Relaxed structures: Au3Y on amorphous HfO2

The learned potential PET-MAD made the oxide and the electrode by melting and quenching. DFT then relaxed the atoms toward forces of 0.1 eV/Å.

A periodic stack of oxide and electrode (Au44Hf42O84Y14), relaxed in r2SCAN:
184
Lattice="10.5 0 0 0 10.5 0 0 0 26.2058" pbc="T T T"
O 3.483 3.681 0.059
Hf 2.736 1.777 0.18
O 1.32 5.955 0.202
Hf 6.188 2.823 0.526
O 8.151 3.383 0.509
Hf 5.599 6.922 0.821
O 3.98 8.572 0.941
O 6.671 8.862 0.946
O 1.397 8.432 1.049
Hf 5.118 10.249 0.966
O 9.598 5.364 1.088
O 3.759 6.101 1.073
O 9.38 8.12 1.224
O 4.545 1.72 1.414
Hf 10.188 3.522 1.513
Hf 10.408 9.912 1.547
O 2.111 0.348 1.683
O 1.797 2.965 1.715
O 7.275 6.081 1.709
Hf 0.304 6.766 1.98
O 5.358 4.025 2.126
Hf 3.352 4.425 2.122
O 10.251 1.502 2.285
O 6.936 2.075 2.482
Hf 7.804 8.071 2.647
O 8.557 10.063 2.603
O 5.689 7.572 2.932
Hf 2.774 9.068 2.857
O 0.737 4.828 2.972
O 4.673 10.274 2.982
O 2.05 7.148 3.125
Hf 7.031 4.503 3.248
Hf 1.72 1.618 3.365
O 0.642 9.399 3.404
O 8.884 3.579 3.483
Hf 8.572 1.317 3.586
Hf 5.252 1.684 3.64
O 9.38 6.961 3.581
O 3.368 2.792 3.679
O 3.73 5.304 3.882
O 2.47 0.085 4.414
O 7.12 5.973 4.504
O 5.841 3.564 4.624
O 7.485 8.554 4.584
O 6.893 0.905 4.719
O 0.51 2.37 4.721
Hf 0.142 4.256 4.839
O 3.595 8.359 4.808
Hf 2.548 6.601 5.047
Hf 5.627 7.54 4.987
O 9.327 0.331 5.185
Hf 4.072 3.906 5.509
O 0.787 7.468 5.528
Hf 0.394 9.44 5.487
O 4.342 1.623 5.585
O 1.959 4.654 5.599
Hf 8.701 6.937 5.608
O 5.564 9.393 6.019
O 4.472 6.088 6.057
Hf 7.561 10.046 6.084
Hf 3.756 10.322 6.119
O 9.565 5.218 6.288
O 9.206 8.722 6.446
O 6.958 7.154 6.686
O 1.753 10.07 6.816
Y 5.623 6.217 8.106
Au 4.292 3.644 8.285
Au 7.142 1.045 8.369
Au 9.785 2.066 8.422
Au 2.323 5.748 8.401
Y 9.933 4.948 8.615
Au 4.321 0.851 8.655
Y 1.508 0.183 8.898
Au 7.199 3.851 9.013
Au 3.646 8.28 9.002
Au 9.133 9.732 9.035
Au 0.553 7.75 9.405
Au 1.85 3.223 9.575
Au 8.098 7.108 10.007
Y 6.086 9.459 10.269
Au 6.606 1.921 11.034
Au 5.406 6.61 11.067
Y 2.433 6.301 11.221
Au 4.463 3.97 11.345
Au 2.318 9.303 11.399
Au 0.127 4.098 11.498
Au 4.12 1.042 11.571
Au 1.396 1.556 11.792
Y 9.913 9.631 11.823
Y 7.585 4.722 11.859
Au 10.03 6.788 12.04
Au 9.059 1.904 12.232
Au 7.436 8.375 12.683
Au 4.624 8.669 12.849
Au 2.916 4.575 13.658
Y 6.406 0.745 13.797
Au 2.187 7.503 13.885
Au 5.633 3.846 14.132
Au 9.976 5.021 14.067
Au 3.526 1.806 14.221
Au 1.54 10.179 14.194
Au 7.399 6.078 14.527
Au 9.211 0.179 14.571
Y 0.668 2.531 14.617
Au 8.164 2.943 14.872
Y 9.948 7.867 15.062
Y 4.674 6.769 15.287
Au 7.025 8.827 15.49
Au 4.296 9.738 15.468
Au 1.778 5.713 15.999
Au 4.18 4.367 16.725
Au 4.466 1.608 16.945
Au 9.83 4.747 16.905
Au 7.175 1.094 17.042
Au 1.849 3.102 17.211
Au 9.85 1.864 17.291
Y 6.942 4.084 17.308
Au 7.924 6.901 17.292
Y 1.78 10.411 17.332
Au 9.196 9.657 17.423
Au 3.134 7.774 17.625
Au 0.378 7.52 17.838
Y 5.682 9.256 18.167
O 2.119 0.696 19.344
O 6.728 4.669 19.386
Hf 0.731 2.212 19.845
O 6.677 8.226 19.808
Hf 7.743 6.534 20.129
O 5.004 10.167 20.101
O 1.237 4.098 20.179
O 9.602 7.502 20.399
O 9.493 1.927 20.547
O 4.114 2.855 20.732
Hf 3.54 0.83 20.798
Hf 0.514 6.019 20.842
O 9.125 5.169 20.991
Hf 5.8 4.068 21.053
O 2.605 5.969 21.281
O 8.331 10.006 21.324
Hf 6.34 9.326 21.473
O 1.815 1.924 21.622
O 6.384 5.893 21.56
O 2.607 9.5 21.703
O 7.328 3.221 21.937
Hf 2.58 3.88 21.906
Hf 8.295 1.394 22.04
O 6.278 0.822 22.108
O 0.797 7.541 22.248
O 7.739 7.755 22.236
O 4.894 7.961 22.28
Hf 9.606 8.711 22.29
Hf 2.88 7.573 22.486
O 0.609 4.79 22.622
O 4.482 4.573 22.651
Hf 8.812 4.485 22.812
O 3.882 0.887 22.933
O 0.094 0.078 23.038
O 9.482 2.688 23.284
Hf 2.155 10.473 23.439
Hf 6.313 6.998 23.492
O 2.516 3.49 23.942
O 7.205 5.168 23.897
O 8.088 0.696 24.035
O 6.299 9.281 24.011
Hf 5.623 0.832 24.075
O 2.567 6.093 24.186
O 9.246 8.556 24.218
O 2.494 8.691 24.283
Hf 4.382 4.573 24.65
O 9.584 5.306 24.572
Hf 9.998 1.332 24.667
O 5.51 2.761 24.716
Hf 1.033 4.766 24.675
O 4.755 6.786 24.973
O 1.439 0.873 25.135
O 7.267 7.231 25.441
Hf 7.893 9.361 25.355
O 4.016 0.382 25.491
O 0.272 3.078 25.786
Hf 8.041 5.389 25.914
Hf 2.694 7.385 25.899
O 6.54 0.744 26.07
O 5.981 4.861 26.084
O 9.404 0.124 26.16

A periodic stack of oxide and electrode (Au44Hf42O84Y14), relaxed in r2SCAN:
184
Lattice="10.5 0 0 0 10.5 0 0 0 26.5802" pbc="T T T"
O 0.007 2.548 0.038
O 0.825 9.32 0.119
Hf 7.521 4.177 0.181
Hf 1.017 4.336 0.193
O 9.434 0.553 0.438
Hf 1.233 0.806 0.42
O 3.191 7.694 0.447
Hf 4.7 6.074 0.584
O 7.244 9.284 0.665
O 6.822 5.917 0.811
O 9.312 7.66 1.034
O 5.531 1.334 1.13
Hf 3.988 3.099 1.129
Hf 1.254 7.657 1.258
O 2.697 0.081 1.692
Hf 4.354 9.386 1.719
O 7.597 3.067 1.823
Hf 7.447 7.586 1.842
O 2.16 3.533 1.887
O 5.344 7.621 1.854
Hf 9.483 2.215 2.041
O 10.275 4.189 1.994
O 4.569 4.875 2.18
O 0.669 1.206 2.407
O 1.353 6.319 2.886
O 0.314 8.738 2.866
Hf 6.309 1.636 3.035
O 2.95 8.49 3.006
O 8.215 0.856 3.114
O 4.523 2.626 3.117
O 5.166 10.323 3.307
O 8.222 6.322 3.539
O 7.355 8.709 3.494
Hf 1.557 10.236 3.483
Hf 1.174 4.246 3.591
O 9.768 2.942 4.055
Hf 4.809 4.317 4.249
Hf 10.352 7.319 4.261
O 6.818 3.514 4.419
Hf 3.174 7.116 4.449
O 2.944 5.064 4.498
O 5.263 6.355 4.542
Hf 8.565 4.586 4.647
O 10.4 0.182 4.769
Hf 8.277 10.132 4.797
O 2.825 0.254 4.944
O 10.433 5.381 4.851
O 6.361 1.052 5.07
Hf 6.973 7.371 5.073
O 1.576 2.932 5.226
O 1.458 7.909 5.276
O 9.025 8.296 5.353
Hf 4.834 10.162 5.384
O 3.938 8.409 5.759
Hf 10.338 1.88 5.867
O 4.695 3.081 5.921
O 6.578 9.139 5.893
O 7.738 5.829 6.1
O 8.502 1.018 6.291
Hf 6.995 2.412 6.495
O 8.781 3.506 6.482
Hf 2.963 2.204 6.58
O 1.239 1.074 7.019
Y 2.094 9.376 6.954
O 4.05 0.51 7.127
Y 8.4 5.339 8.141
Au 2.254 6.014 8.451
Au 10.475 7.495 8.454
Au 7.228 0.462 8.711
Au 4.847 5.141 8.77
Au 3.94 8.145 9.017
Au 2.879 3.228 9.074
Au 6.633 3.127 9.175
Y 4.414 0.541 9.389
Au 6.526 7.115 9.534
Au 1.493 10.241 9.691
Au 9.281 9.498 9.902
Au 9.069 4.14 10.682
Au 0.558 2.102 10.786
Au 1.236 4.736 10.876
Au 9.02 6.953 11.041
Y 1.62 7.663 10.982
Au 6.782 9.45 11.132
Y 8.114 1.501 11.347
Au 5.021 2.541 11.626
Y 6.549 5.15 11.839
Au 4.599 7.888 11.759
Au 3.685 5.253 11.887
Au 2.888 0.793 11.959
Au 0.223 10.318 12.386
Y 2.162 3.275 13.424
Au 9.355 4.952 13.35
Au 2.518 8.98 13.536
Y 5.232 10.469 13.49
Au 6.915 7.96 13.551
Au 9.919 2.226 13.723
Au 1.366 6.215 13.743
Au 9.829 8.112 13.706
Au 6.932 2.62 13.762
Au 8.211 10.465 14.147
Y 4.207 6.673 14.464
Au 4.702 3.739 14.878
Au 6.961 5.548 14.869
Y 0.724 10.354 15.425
Au 3.476 1.369 15.624
Au 9.602 6.346 15.824
Au 1.035 2.672 16.139
Y 8.681 3.396 16.056
Au 2.424 5.133 16.135
Au 3.733 9.22 16.133
Au 6.106 0.29 16.305
Y 7.231 8.059 16.635
Au 8.842 0.552 17.168
Au 4.659 7.01 17.404
Au 10.106 8.616 17.492
Au 6.497 4.989 17.702
Au 0.296 4.719 17.848
Y 4.034 3.518 18.017
Au 2.034 7.438 17.955
Au 6.811 2.248 18.093
Au 8.688 6.361 18.64
Y 9.889 2.35 19.603
O 4.098 2.169 19.79
O 3.665 5.03 19.798
O 0.789 0.664 20.058
Hf 1.702 5.373 20.094
Hf 1.075 9.104 20.116
O 3.019 9.904 20.416
O 1.416 3.287 20.514
O 0.532 6.955 20.64
Hf 5.33 5.741 20.711
O 5.056 7.707 20.659
O 9.465 9.074 20.653
O 8.186 1.525 20.843
Hf 2.537 1.469 20.858
Hf 5.904 1.863 20.868
O 6.302 3.863 20.869
O 9.569 3.981 21.136
O 6.283 10.316 21.16
Hf 9.07 7.09 21.267
Hf 4.611 9.357 21.589
O 7.276 5.98 21.768
Hf 8.327 10.193 21.79
O 1.291 9.012 22.078
O 4.133 1.059 22.169
O 2.004 5.192 22.2
Hf 7.884 3.999 22.258
O 7.818 8.298 22.487
Hf 0.563 3.786 22.594
O 4.714 5.773 22.621
O 1.73 2.062 22.729
O 6.666 2.35 22.795
O 9.647 5.782 22.935
O 9.716 0.214 23.168
O 5.131 8.536 23.421
O 9.36 3.013 23.559
Hf 6.521 6.885 23.566
Hf 0.858 9.542 23.83
Hf 3.03 5.428 23.948
O 3.858 3.466 23.977
O 6.986 4.733 24.046
Hf 3.038 1.55 24.236
O 2.867 9.996 24.225
O 2.326 7.294 24.255
Hf 5.768 3.129 24.41
O 1.169 4.462 24.544
O 10.102 8.297 24.702
O 5.062 1.247 24.807
O 0.861 0.874 24.919
Hf 9.333 1.535 24.878
Hf 9.735 6.28 24.864
O 7.892 7.085 25.001
Hf 3.821 8.371 25.006
O 7.989 10.405 24.969
O 4.909 6.574 25.12
O 7.446 2.346 25.641
O 9.26 4.72 26.027
Hf 6.361 0.401 26.097
O 2.81 2.004 26.27
Hf 9.102 9.177 26.327
O 4.814 9.593 26.311
O 5.463 3.93 26.384
O 3.075 4.858 26.46
O 0.716 6.32 26.488

A periodic stack of oxide and electrode (Au44Hf42O84Y14), relaxed in r2SCAN:
184
Lattice="10.5 0 0 0 10.5 0 0 0 26.5069" pbc="T T T"
Hf 2.818 9.277 0.029
Hf 7.829 4.573 0.091
Hf 5.42 1.95 0.303
Hf 5.197 6.729 0.383
Hf 7.913 9.469 0.355
O 1.517 0.306 0.653
O 9.4 8.103 0.666
O 4.062 0.181 0.958
O 1.209 5.57 1.06
O 6.6 0.485 1.24
O 1.705 2.915 1.24
O 1.372 8.12 1.206
O 6.354 8.412 1.159
O 7.052 2.912 1.294
O 6.764 5.762 1.352
O 3.855 5.387 1.452
O 3.863 8.033 1.558
O 9.176 4.828 1.671
O 9.84 2.112 1.825
O 4.261 2.576 1.997
O 8.822 10.104 2.171
Hf 2.455 1.135 2.312
Hf 2.47 6.736 2.353
Hf 5.325 9.739 2.445
Hf 0.29 3.826 2.463
Hf 7.954 1.54 2.584
Hf 10.189 8.64 2.66
O 1.016 10.249 3.103
Hf 4.052 4.161 3.233
Hf 7.741 5.444 3.178
O 2.019 4.691 3.267
O 8.889 7.199 3.436
O 3.709 0.043 3.534
O 5.69 5.186 3.618
O 6.54 0.461 3.717
O 8.03 3.473 3.714
O 1.065 7.296 3.651
O 1.555 2.16 3.87
O 5.158 8.522 4.081
O 3.423 6.271 4.277
O 10.226 4.508 4.419
O 8.874 1.236 4.599
O 9.947 9.146 4.803
Hf 0.348 0.416 4.865
O 3.974 3.221 5.032
Hf 1.285 5.754 5.016
O 7.347 6.242 5.096
Hf 5.282 6.726 5.085
Hf 8.96 3.135 5.538
Hf 3.921 9.739 5.455
Hf 8.786 7.623 5.595
Hf 7.114 0.384 5.688
O 2.18 0.328 5.848
O 7.374 8.966 5.846
Hf 2.215 2.562 5.971
O 6.964 2.596 6.041
O 0.2 2.199 6.059
O 5.189 0.446 6.19
O 0.037 6.64 6.273
O 1.771 4.517 6.53
O 4.329 7.987 6.46
O 5.087 5.356 6.62
Hf 5.256 3.383 6.74
O 3.537 2.502 7.467
Au 8.646 0.642 8.125
Au 8.555 4.099 8.14
Y 0.611 5.546 8.262
Y 4.88 6.933 8.376
Au 7.947 6.852 8.421
Au 2.139 7.986 8.947
Au 9.964 8.71 8.938
Au 0.21 2.616 9.268
Au 6.049 1.36 9.384
Au 5.938 4.102 9.373
Y 3.176 2.658 9.588
Au 1.459 0.106 9.828
Au 4.306 9.681 9.758
Au 3.147 5.605 10.234
Y 7.22 9.18 10.257
Au 8.445 1.364 10.85
Au 6.692 6.244 10.928
Au 8.466 4.128 11.236
Au 9.479 6.91 11.318
Au 0.738 4.793 11.393
Au 4.527 7.731 11.81
Y 1.633 8.137 11.823
Au 3.431 0.93 11.995
Au 9.554 9.672 12.145
Y 0.615 1.835 12.152
Y 5.972 2.677 12.162
Au 3.243 3.81 12.445
Au 6.02 10.296 12.774
Au 7.161 7.82 13.3
Au 5.368 5.499 13.357
Au 8.551 2.335 13.567
Au 3.57 9.441 13.985
Y 8.298 5.173 14.08
Au 1.107 4.568 14.175
Au 9.802 7.644 14.233
Au 0.921 10.124 14.246
Au 2.002 7.228 14.73
Y 3.28 1.951 14.818
Y 8.278 10.208 14.961
Au 6.255 2.114 15.07
Au 0.217 2.12 15.312
Y 5.117 7.387 15.706
Au 4.931 4.366 15.896
Au 5.18 10.296 16.143
Au 10.104 4.617 16.547
Au 7.737 6.146 17.038
Au 0.153 10.382 17.103
Au 2.119 3.429 17.156
Au 2.869 6.007 17.21
Y 10.497 7.421 17.231
Au 2.726 8.679 17.23
Au 7.508 3.511 17.32
Au 7.377 8.742 17.34
Au 2.832 0.832 17.487
Au 7.56 0.894 17.619
Y 10.039 2.462 18.508
Y 4.887 2.925 18.571
Au 5.398 5.825 18.554
O 10.405 7.783 19.432
Hf 0.684 9.596 19.867
O 0.795 1.389 20.023
O 4.583 0.978 20.111
O 3.246 3.405 20.171
O 2.645 9.83 20.324
O 6.485 8.841 20.433
O 9.499 3.148 20.536
O 6.075 3.481 20.516
O 8.3 5.759 20.568
Hf 2.684 1.527 20.734
O 9.568 10.31 20.813
Hf 3.363 5.337 20.858
O 4.449 7.187 20.907
O 1.467 5.794 21.017
Hf 4.437 9.195 21.014
O 7.534 1.412 21.145
Hf 6.593 6.931 21.085
Hf 10.223 6.744 21.241
Hf 7.83 3.934 21.38
Hf 5.619 1.847 21.666
Hf 7.811 9.937 21.664
Hf 10.054 1.681 21.883
O 0.702 8.404 21.957
O 8.411 7.914 22.08
O 1.474 0.604 22.315
O 5.761 10.366 22.369
O 3.684 1.877 22.506
O 4.085 4.853 22.61
O 6.901 5.453 22.714
O 0.954 2.993 22.834
O 3.586 8.975 22.807
O 8.884 3.086 23.038
O 9.7 5.815 23.007
O 6.066 7.81 23.048
O 8.669 0.495 23.235
O 6.368 2.925 23.17
Hf 1.688 9.379 23.418
Hf 7.873 6.957 23.943
Hf 2.38 1.78 24.103
Hf 10.402 4.241 24.1
Hf 5.424 4.615 24.062
Hf 5.317 9.37 24.2
Hf 7.81 1.834 24.508
O 0.759 0.589 24.655
O 3.231 10.417 24.755
O 1.31 5.457 25.047
O 7.45 8.669 24.988
O 6.114 0.68 25.104
O 1.383 8.309 25.141
O 1.224 3.008 25.335
O 6.579 5.958 25.277
O 3.758 2.719 25.503
O 9.177 3.205 25.537
O 6.436 3.366 25.543
O 4.148 5.394 25.514
O 9.145 5.944 25.473
O 4.452 8.236 25.61
O 8.783 0.699 26.017
Hf 0.339 6.92 26.246
Hf 2.568 4.345 26.297
Hf 0.117 1.558 26.393
